Relaxed structures from a DFT study of one Zn atom on free-standing monolayer 1H-WS2 with two neighbouring empty S columns

They can include metastable forms and reference structures, such as a clean host or a free molecule. Learned potentials proposed many of the starting structures, and made any amorphous part.

A slab (S50W27Zn), relaxed in r2SCAN+rVV10:
78
Lattice="14.2655 8.2362 0 -14.2655 8.2362 0 0 0 17" pbc="T T F"
S -2.343 4.062 6.843
S 8.745 6.901 6.846
S 12.014 7.028 6.796
S 10.363 9.654 6.828
S 0.757 3.974 6.907
S 3.921 4.074 6.885
S 7.142 4.134 6.864
S -5.546 4.154 6.853
S -0.787 6.845 6.872
S 2.364 6.828 6.873
S -10.43 6.888 6.912
S -7.163 6.899 6.872
S -3.952 6.886 6.858
S 5.547 6.858 6.864
S -12.111 9.461 6.941
S -8.777 9.616 6.886
S -5.536 9.649 6.865
S 0.8 9.631 6.869
S 3.965 9.612 6.863
S 7.141 9.627 6.85
S -2.343 9.663 6.861
S -3.883 12.438 6.865
S 2.382 12.413 6.868
S 5.54 12.38 6.875
S -0.682 12.498 6.869
W 13.379 8.224 8.283
W -2.298 2.225 8.386
W -3.946 5.037 8.412
W -0.795 4.981 8.431
W 2.352 4.991 8.448
W 5.54 5.024 8.424
W -7.132 5.059 8.425
W 8.754 5.078 8.41
W -8.76 7.793 8.449
W -5.545 7.807 8.42
W -2.365 7.806 8.418
W 0.792 7.778 8.426
W 3.957 7.772 8.423
W 7.152 7.795 8.414
W 10.353 7.836 8.387
W -7.141 10.541 8.425
W 2.39 10.54 8.428
W 5.556 10.532 8.424
W -3.928 10.585 8.416
W -0.761 10.596 8.419
W 8.734 10.556 8.404
W -2.274 13.416 8.406
W 0.921 13.382 8.446
W 0.631 2.169 8.488
W 3.89 2.252 8.457
W -12.018 7.626 8.526
W 3.956 13.292 8.458
S 2.257 1.307 10.041
S -2.358 4.048 9.977
S 0.74 4.034 10.019
S -5.533 4.142 9.973
S 3.948 4.095 9.994
S 7.158 4.142 9.974
S 2.367 6.849 9.99
S -10.35 6.871 10.043
S -7.136 6.892 9.989
S -3.949 6.879 9.973
S -0.796 6.852 9.977
S 5.559 6.864 9.975
S 8.767 6.906 9.967
S 12.063 7.087 9.962
S -8.742 9.626 9.994
S 0.791 9.628 9.978
S 3.97 9.607 9.985
S 7.159 9.625 9.975
S -5.527 9.651 9.974
S -2.35 9.662 9.973
S 10.371 9.651 9.957
S -3.882 12.449 9.954
S 2.383 12.374 10.014
S 5.566 12.361 9.997
S -0.712 12.487 9.974
Zn 0.327 15.301 10.204

A slab (S50W27Zn), relaxed in r2SCAN+rVV10:
78
Lattice="14.2655 8.2362 0 -14.2655 8.2362 0 0 0 17" pbc="T T F"
S -5.532 4.165 6.844
S -2.337 4.192 6.816
S 4.013 4.176 6.794
S 7.218 4.168 6.814
S -3.949 6.909 6.83
S -0.746 6.866 6.845
S 5.628 6.924 6.819
S 8.851 6.932 6.825
S -8.671 9.623 6.798
S -5.485 9.639 6.811
S -2.309 9.624 6.824
S 0.854 9.594 6.843
S 4.009 9.618 6.836
S 7.205 9.665 6.828
S 10.471 9.676 6.842
S -3.856 12.393 6.813
S -0.678 12.382 6.81
S 2.392 12.387 6.841
S -2.163 15.16 6.797
S 0.836 0.548 6.886
S 0.769 3.934 6.902
S 2.413 6.809 6.863
S -10.498 6.949 6.884
S -7.186 6.915 6.864
S 5.538 12.402 6.856
W 4.192 2.442 8.396
W -2.258 2.48 8.416
W 2.44 4.952 8.416
W -7.132 5.068 8.405
W -3.959 5.098 8.402
W -0.769 5.055 8.428
W 5.622 5.097 8.368
W -5.536 7.827 8.389
W -2.342 7.802 8.398
W 0.834 7.769 8.408
W 4.019 7.783 8.394
W 7.23 7.831 8.378
W 10.476 7.834 8.377
W -8.797 7.862 8.412
W -0.724 10.53 8.395
W 2.425 10.521 8.407
W 5.59 10.547 8.4
W -7.063 10.552 8.364
W -3.893 10.555 8.375
W 8.794 10.567 8.394
W -5.444 13.318 8.363
W -2.243 13.298 8.377
W 0.841 13.285 8.413
W 3.936 13.309 8.429
W -0.478 15.698 8.407
W 0.171 2.241 8.476
W -12.187 7.433 8.491
Zn 2.493 1.572 9.925
S 7.225 4.172 9.921
S 2.426 6.825 9.95
S -7.164 6.922 9.94
S 5.644 6.908 9.941
S 8.847 6.919 9.916
S -5.491 9.658 9.94
S -3.869 12.395 9.925
S 0.774 4.002 10.005
S -5.53 4.156 9.958
S -2.361 4.195 10.012
S 4.071 4.194 9.987
S -10.422 6.917 10.03
S -3.956 6.92 9.963
S -0.758 6.892 9.977
S -2.327 9.637 9.953
S 0.846 9.6 9.963
S 4.016 9.607 9.965
S 7.211 9.645 9.951
S -8.638 9.672 9.984
S 10.46 9.655 9.953
S -0.704 12.381 9.98
S 2.383 12.371 9.992
S 5.558 12.382 9.965
S -2.212 15.134 9.96
S 0.548 0.427 10.206

A slab (S50W27Zn), relaxed in r2SCAN+rVV10:
78
Lattice="14.2655 8.2362 0 -14.2655 8.2362 0 0 0 17" pbc="T T F"
Zn 2.488 3.037 5.593
S 12.124 7.002 8.222
S 2.168 1.252 8.255
S -2.344 4.012 8.263
S 0.731 3.982 8.254
S -5.546 4.116 8.258
S 3.936 4.078 8.258
S 7.145 4.13 8.261
S -0.802 6.836 8.259
S 2.362 6.829 8.253
S -10.46 6.886 8.261
S -7.178 6.874 8.258
S -3.965 6.852 8.258
S 5.559 6.861 8.262
S 8.795 6.896 8.267
S -8.777 9.606 8.252
S -5.55 9.623 8.26
S -2.362 9.637 8.257
S 0.787 9.618 8.257
S 3.95 9.62 8.257
S 7.163 9.616 8.258
S 10.439 9.619 8.254
S -3.9 12.41 8.266
S 2.299 12.442 8.263
S 5.517 12.367 8.26
S -0.72 12.47 8.254
W 0.594 2.147 9.803
W -2.204 2.181 9.814
W 3.87 2.24 9.804
W -7.152 5.038 9.814
W -3.951 5.005 9.815
W -0.8 4.972 9.816
W 2.345 4.97 9.804
W 5.537 5.02 9.818
W 8.757 5.06 9.815
W -12.123 7.682 9.816
W -8.796 7.787 9.81
W -5.564 7.779 9.813
W -2.378 7.782 9.814
W 0.783 7.766 9.811
W 3.954 7.771 9.812
W 7.168 7.786 9.816
W 10.436 7.823 9.815
W 13.576 7.837 9.815
W -7.158 10.527 9.811
W 5.548 10.529 9.815
W 8.769 10.524 9.815
W -3.944 10.556 9.814
W -0.772 10.572 9.814
W 2.355 10.553 9.814
W 3.902 13.3 9.815
W -2.277 13.366 9.815
W 0.782 13.474 9.815
S 2.172 1.263 11.366
S -2.341 4.012 11.367
S 0.738 3.979 11.361
S -5.547 4.117 11.371
S 3.925 4.072 11.363
S 7.144 4.126 11.368
S -0.799 6.837 11.368
S 2.361 6.822 11.363
S -10.459 6.89 11.367
S -7.18 6.876 11.367
S -3.965 6.853 11.371
S 5.556 6.862 11.368
S 8.795 6.896 11.364
S 12.123 7.002 11.407
S -8.782 9.609 11.362
S -5.553 9.623 11.365
S -2.362 9.637 11.371
S 0.788 9.615 11.369
S 3.949 9.618 11.37
S 7.163 9.616 11.372
S 10.44 9.621 11.375
S -3.9 12.409 11.364
S 2.3 12.441 11.367
S 5.517 12.368 11.369
S -0.719 12.469 11.375

A slab (S50W27Zn), relaxed in r2SCAN+rVV10:
78
Lattice="14.2655 8.2362 0 -14.2655 8.2362 0 0 0 17" pbc="T T F"
S -3.927 12.368 6.847
S -0.734 12.393 6.828
S 2.336 12.422 6.843
S -2.182 15.136 6.796
S 2.127 1.262 6.942
S 0.74 4.005 6.913
S -5.535 4.122 6.869
S -2.335 4.101 6.868
S 3.928 4.072 6.888
S 7.14 4.127 6.865
S 2.382 6.828 6.873
S -10.455 6.914 6.907
S -7.181 6.879 6.874
S -3.969 6.873 6.863
S -0.785 6.854 6.876
S 5.577 6.862 6.866
S 8.82 6.899 6.866
S -8.788 9.604 6.886
S -5.563 9.62 6.865
S -2.368 9.616 6.851
S 0.814 9.601 6.853
S 3.977 9.615 6.859
S 7.187 9.62 6.861
S 10.473 9.642 6.869
S 5.524 12.377 6.872
W -0.464 15.72 8.281
W -2.226 2.351 8.445
W -7.144 5.042 8.426
W -3.953 5.044 8.428
W 5.548 5.027 8.426
W -8.778 7.786 8.449
W -5.566 7.786 8.424
W -2.377 7.79 8.425
W 0.805 7.776 8.426
W 3.978 7.776 8.421
W 7.192 7.787 8.416
W 10.471 7.804 8.406
W -7.155 10.53 8.425
W -3.95 10.541 8.414
W -0.767 10.532 8.405
W 2.379 10.546 8.413
W 5.568 10.53 8.418
W 8.786 10.524 8.419
W -5.502 13.287 8.41
W -2.314 13.294 8.387
W 3.906 13.302 8.431
W 0.767 13.38 8.386
W 0.584 2.26 8.527
W 3.885 2.252 8.458
W -0.787 5.025 8.458
W 2.358 4.998 8.45
W -12.082 7.706 8.489
S 2.249 1.309 10.042
S -5.542 4.116 9.978
S -2.368 4.121 10.014
S 0.764 4.083 10.044
S 3.955 4.097 9.995
S 7.156 4.136 9.975
S -10.412 6.868 10.019
S -7.161 6.87 9.991
S -3.971 6.879 9.986
S -0.788 6.885 9.998
S 2.39 6.856 9.989
S 5.584 6.87 9.974
S 8.83 6.895 9.955
S -8.756 9.616 9.995
S -5.552 9.627 9.976
S -2.361 9.633 9.976
S 0.81 9.619 9.973
S 3.973 9.622 9.974
S 7.182 9.615 9.973
S 10.448 9.621 9.974
S -3.912 12.385 9.968
S -0.732 12.402 9.957
S 2.316 12.415 9.977
S 5.525 12.366 9.977
S -2.107 15.149 9.962
Zn -0.862 0.876 10.204

A slab (S50W27Zn), relaxed in r2SCAN+rVV10:
78
Lattice="14.2655 8.2362 0 -14.2655 8.2362 0 0 0 17" pbc="T T F"
Zn -1.207 1.063 6.751
S -2.088 15.15 6.835
S -13.062 8.843 6.874
S -2.361 4.226 7.028
S -0.741 6.908 7.044
S 8.873 6.921 7.028
S -2.316 9.649 7.05
S 7.218 9.643 7.043
S 10.441 9.69 6.975
S -3.851 12.407 7.034
S -0.662 12.385 7.026
S 2.412 12.405 7.046
S 0.79 4.005 7.055
S 3.974 4.057 7.1
S -5.514 4.181 7.065
S 2.434 6.816 7.072
S -10.37 6.917 7.084
S -7.142 6.923 7.096
S -3.944 6.932 7.064
S 5.629 6.874 7.056
S -8.759 9.641 7.117
S 0.871 9.613 7.056
S 4.027 9.612 7.058
S -5.512 9.662 7.072
S -7.065 12.39 7.063
S 5.58 12.389 7.077
W -0.261 15.659 8.366
W 10.547 7.859 8.532
W 0.408 2.266 8.6
W -2.263 2.454 8.586
W 2.401 4.97 8.635
W 5.603 5.049 8.62
W -7.104 5.071 8.638
W -3.934 5.109 8.628
W -0.754 5.07 8.595
W -5.521 7.837 8.637
W -2.333 7.825 8.618
W 0.851 7.783 8.617
W 4.029 7.774 8.618
W 7.255 7.809 8.592
W -0.714 10.544 8.61
W 2.442 10.537 8.621
W 5.616 10.535 8.616
W -7.1 10.566 8.631
W -3.888 10.586 8.612
W 8.816 10.565 8.594
W -5.426 13.326 8.589
W -2.22 13.35 8.563
W 0.85 13.325 8.6
W 3.971 13.298 8.638
W 3.96 2.296 8.716
W -11.985 7.613 8.665
W -8.747 7.829 8.664
S 2.168 1.31 10.048
S -1.942 15.297 10.026
S 8.934 6.948 10.106
S 10.498 9.645 10.122
S -3.821 12.455 10.146
S 0.736 4.018 10.181
S -5.498 4.141 10.179
S 4.005 4.125 10.22
S -2.314 4.181 10.196
S 7.228 4.183 10.165
S 2.428 6.834 10.176
S -10.348 6.86 10.249
S -7.12 6.909 10.198
S -3.925 6.929 10.194
S -0.742 6.894 10.174
S 5.654 6.889 10.164
S 0.862 9.617 10.175
S 4.032 9.61 10.178
S 7.244 9.63 10.159
S -8.704 9.665 10.232
S -5.491 9.681 10.185
S -2.313 9.661 10.178
S -0.689 12.421 10.165
S 2.399 12.391 10.198
S 5.583 12.365 10.187

A slab (S50W27Zn), relaxed in r2SCAN+rVV10:
78
Lattice="14.2655 8.2362 0 -14.2655 8.2362 0 0 0 17" pbc="T T F"
Zn -0.754 1.541 5.82
S -2.329 4.01 8.032
S 0.753 3.975 8.031
S -5.53 4.115 8.029
S 3.944 4.072 8.03
S -0.783 6.834 8.027
S 2.379 6.825 8.029
S -10.442 6.89 8.031
S -7.162 6.874 8.029
S -3.949 6.852 8.027
S 5.573 6.86 8.031
S 8.813 6.897 8.036
S -12.08 9.492 8.028
S -8.762 9.607 8.03
S -5.534 9.623 8.03
S -2.345 9.636 8.026
S 0.805 9.616 8.027
S 3.966 9.619 8.027
S 7.179 9.615 8.029
S 10.454 9.622 8.025
S -7.106 12.364 8.031
S -3.883 12.411 8.036
S 2.317 12.442 8.032
S 5.533 12.368 8.03
S -0.703 12.472 8.024
S -2.122 15.242 7.995
W 0.603 2.139 9.587
W -2.192 2.184 9.588
W -7.135 5.038 9.584
W -3.936 5.005 9.585
W -0.781 4.969 9.581
W 2.361 4.969 9.584
W 5.55 5.017 9.583
W -12.105 7.68 9.585
W -8.778 7.787 9.584
W -5.547 7.78 9.583
W -2.361 7.781 9.583
W 0.801 7.765 9.583
W 3.97 7.771 9.584
W 7.184 7.784 9.584
W 10.454 7.825 9.586
W -10.379 10.474 9.584
W -7.14 10.526 9.583
W 5.564 10.529 9.585
W 8.783 10.524 9.586
W -3.927 10.556 9.583
W -0.755 10.572 9.583
W 2.372 10.553 9.584
W -5.492 13.296 9.584
W 3.919 13.302 9.584
W -2.259 13.368 9.585
W 0.802 13.474 9.585
W -0.671 16.077 9.59
S -2.327 4.014 11.137
S 0.751 3.977 11.137
S -5.53 4.117 11.142
S 3.944 4.072 11.138
S -0.783 6.834 11.136
S 2.378 6.825 11.138
S -10.441 6.889 11.138
S -7.161 6.875 11.139
S -3.948 6.854 11.14
S 5.572 6.859 11.137
S 8.811 6.896 11.132
S -12.079 9.493 11.141
S -8.762 9.607 11.138
S -5.534 9.623 11.136
S -2.344 9.636 11.139
S 0.804 9.616 11.14
S 3.965 9.619 11.141
S 7.177 9.615 11.141
S 10.453 9.621 11.148
S -7.106 12.364 11.136
S -3.883 12.409 11.132
S 2.317 12.442 11.136
S 5.533 12.368 11.139
S -0.702 12.47 11.144
S -2.124 15.238 11.18

A slab (S50W27Zn), relaxed in r2SCAN+rVV10:
78
Lattice="14.2655 8.2362 0 -14.2655 8.2362 0 0 0 17" pbc="T T F"
S 3.945 4.121 6.719
S 7.171 4.15 6.713
S -3.934 6.871 6.748
S 5.575 6.899 6.726
S 8.808 6.922 6.726
S 12.112 7.002 6.72
S -8.733 9.607 6.719
S -5.512 9.629 6.725
S -2.327 9.634 6.736
S 3.975 9.644 6.749
S 10.428 9.648 6.72
S 7.171 9.655 6.735
S -3.875 12.418 6.726
S -0.705 12.458 6.721
S 0.766 3.965 6.818
S -2.319 4.059 6.752
S -5.529 4.152 6.75
S -0.764 6.834 6.769
S 2.384 6.837 6.762
S -10.457 6.931 6.818
S -7.16 6.897 6.762
S 0.822 9.622 6.751
S 2.348 12.449 6.753
S 5.528 12.408 6.769
S 2.11 1.228 6.869
W -2.224 2.243 8.289
W 3.989 2.313 8.29
W -3.93 5.034 8.31
W -0.766 4.987 8.343
W 2.39 4.988 8.324
W -7.129 5.064 8.315
W 5.569 5.054 8.269
W 8.78 5.079 8.268
W -8.758 7.827 8.324
W -5.531 7.802 8.3
W -2.347 7.794 8.31
W 0.813 7.78 8.316
W 3.982 7.796 8.3
W 7.185 7.812 8.281
W 10.424 7.848 8.285
W -7.112 10.547 8.269
W -3.916 10.567 8.281
W -0.746 10.574 8.294
W 2.386 10.566 8.311
W 5.567 10.557 8.31
W 8.776 10.554 8.294
W 3.927 13.33 8.343
W -2.265 13.354 8.285
W 0.822 13.438 8.29
W 0.48 2.099 8.365
W -12.216 7.618 8.365
W 13.575 7.846 8.365
S 7.179 4.154 9.819
S 5.591 6.882 9.838
S 8.798 6.909 9.826
S -5.518 9.652 9.838
S -3.891 12.416 9.826
S -2.334 4.041 9.871
S 0.794 3.967 9.884
S -5.526 4.136 9.863
S 4.001 4.124 9.859
S -7.139 6.902 9.867
S -3.941 6.879 9.866
S -0.772 6.858 9.878
S 2.399 6.853 9.867
S -10.441 6.955 9.884
S 12.046 6.965 9.894
S 0.81 9.633 9.863
S 3.979 9.634 9.866
S 7.182 9.632 9.853
S 10.431 9.643 9.851
S -8.701 9.653 9.858
S -2.341 9.654 9.853
S 2.325 12.445 9.872
S 5.545 12.389 9.878
S -0.707 12.462 9.852
Zn 2.609 1.517 10.217
S 0.68 0.4 10.287

A slab (S50W27Zn), relaxed in r2SCAN+rVV10:
78
Lattice="14.2655 8.2362 0 -14.2655 8.2362 0 0 0 17" pbc="T T F"
Zn -0.944 0.853 6.812
S 0.792 4.1 6.893
S 4.018 4.116 6.934
S -2.357 4.225 6.885
S -10.348 6.865 6.918
S -0.747 6.932 6.933
S -8.693 9.655 6.934
S -5.516 4.155 6.966
S 7.219 4.173 6.992
S -7.127 6.91 6.971
S -3.942 6.939 6.954
S 2.443 6.853 6.963
S 5.646 6.883 6.987
S 8.896 6.929 7.016
S 0.869 9.63 6.968
S 4.035 9.618 6.978
S 7.222 9.63 6.982
S -5.501 9.674 6.978
S -2.317 9.671 6.966
S 10.442 9.654 6.958
S -3.844 12.433 6.995
S -0.668 12.412 6.974
S 2.408 12.396 6.958
S 5.582 12.373 6.977
S -2.047 15.204 7.004
S 2.229 1.3 7.072
W 0.413 2.318 8.445
W -2.238 2.475 8.446
W -10.297 10.515 8.438
W 2.401 4.982 8.489
W 5.6 5.047 8.537
W -7.104 5.072 8.526
W -3.927 5.106 8.506
W -0.759 5.08 8.47
W -12.01 7.58 8.498
W -8.751 7.829 8.508
W -5.524 7.834 8.528
W -2.335 7.831 8.516
W 0.852 7.791 8.513
W 4.031 7.779 8.534
W 7.248 7.81 8.549
W -0.71 10.548 8.535
W 2.443 10.539 8.535
W 5.618 10.539 8.541
W -7.101 10.564 8.537
W -3.892 10.582 8.539
W 8.815 10.563 8.527
W 0.867 13.336 8.543
W 3.972 13.302 8.527
W 10.535 7.852 8.562
W -5.434 13.324 8.557
W -2.219 13.331 8.56
W -0.294 15.705 8.726
S 0.754 4.013 10.042
S 3.956 4.054 10.046
S 1.037 0.671 10.15
S -5.493 4.165 10.077
S -2.307 4.179 10.069
S 7.2 4.16 10.096
S 2.424 6.819 10.065
S -10.395 6.926 10.086
S -7.142 6.919 10.074
S -3.928 6.92 10.083
S -0.743 6.889 10.063
S 5.629 6.877 10.096
S 8.886 6.937 10.099
S -8.762 9.64 10.056
S -2.312 9.647 10.095
S 0.866 9.608 10.09
S 4.028 9.614 10.099
S 7.237 9.644 10.101
S -5.506 9.661 10.092
S 10.524 9.709 10.069
S -3.844 12.41 10.107
S -0.662 12.399 10.114
S 2.409 12.405 10.109
S 5.583 12.388 10.089
S -2.106 15.161 10.188

A slab (S50W27Zn), relaxed in r2SCAN+rVV10:
78
Lattice="14.2655 8.2362 0 -14.2655 8.2362 0 0 0 17" pbc="T T F"
S 0.736 4.019 6.82
S -5.498 4.143 6.822
S 4.005 4.128 6.781
S -2.315 4.184 6.805
S 7.228 4.186 6.835
S 2.428 6.836 6.825
S -10.348 6.862 6.752
S -7.12 6.911 6.803
S -3.925 6.932 6.806
S -0.742 6.896 6.827
S 5.654 6.891 6.836
S 0.862 9.62 6.826
S 4.032 9.613 6.822
S 7.244 9.633 6.842
S -8.704 9.667 6.769
S -5.491 9.684 6.815
S -2.313 9.664 6.823
S -0.689 12.423 6.835
S 2.399 12.394 6.804
S 5.583 12.368 6.814
S 8.934 6.951 6.894
S 10.498 9.648 6.879
S -3.821 12.457 6.854
S 2.169 1.312 6.954
S -1.944 15.299 6.973
W 3.96 2.299 8.284
W -11.984 7.615 8.337
W -8.746 7.832 8.337
W 0.408 2.269 8.401
W -2.264 2.457 8.414
W 2.401 4.972 8.366
W -7.104 5.073 8.363
W -3.934 5.111 8.373
W -0.754 5.072 8.406
W 5.603 5.051 8.381
W -5.521 7.839 8.363
W -2.332 7.828 8.383
W 0.851 7.785 8.384
W 4.03 7.776 8.383
W 7.255 7.812 8.409
W -0.714 10.547 8.391
W 2.442 10.539 8.38
W 5.615 10.538 8.385
W -7.1 10.568 8.37
W -3.888 10.589 8.389
W 8.816 10.567 8.407
W -5.426 13.329 8.411
W 0.85 13.327 8.401
W 3.971 13.3 8.363
W -2.219 13.352 8.437
W 10.547 7.862 8.468
W -0.262 15.661 8.633
S 0.79 4.007 9.946
S 3.974 4.059 9.9
S -5.514 4.184 9.936
S 7.201 4.157 9.937
S 2.434 6.819 9.928
S -10.369 6.919 9.918
S -7.142 6.926 9.905
S -3.944 6.935 9.937
S 5.629 6.876 9.945
S -8.759 9.643 9.883
S 0.871 9.615 9.945
S 4.027 9.614 9.943
S -5.512 9.665 9.928
S 5.58 12.391 9.924
S -2.361 4.229 9.973
S -0.741 6.91 9.957
S 8.874 6.924 9.973
S 7.217 9.645 9.957
S -2.316 9.652 9.951
S 10.441 9.692 10.026
S -3.851 12.409 9.966
S -0.663 12.387 9.975
S 2.412 12.407 9.955
S -13.065 8.843 10.127
Zn -1.206 1.065 10.248
S -2.087 15.152 10.165
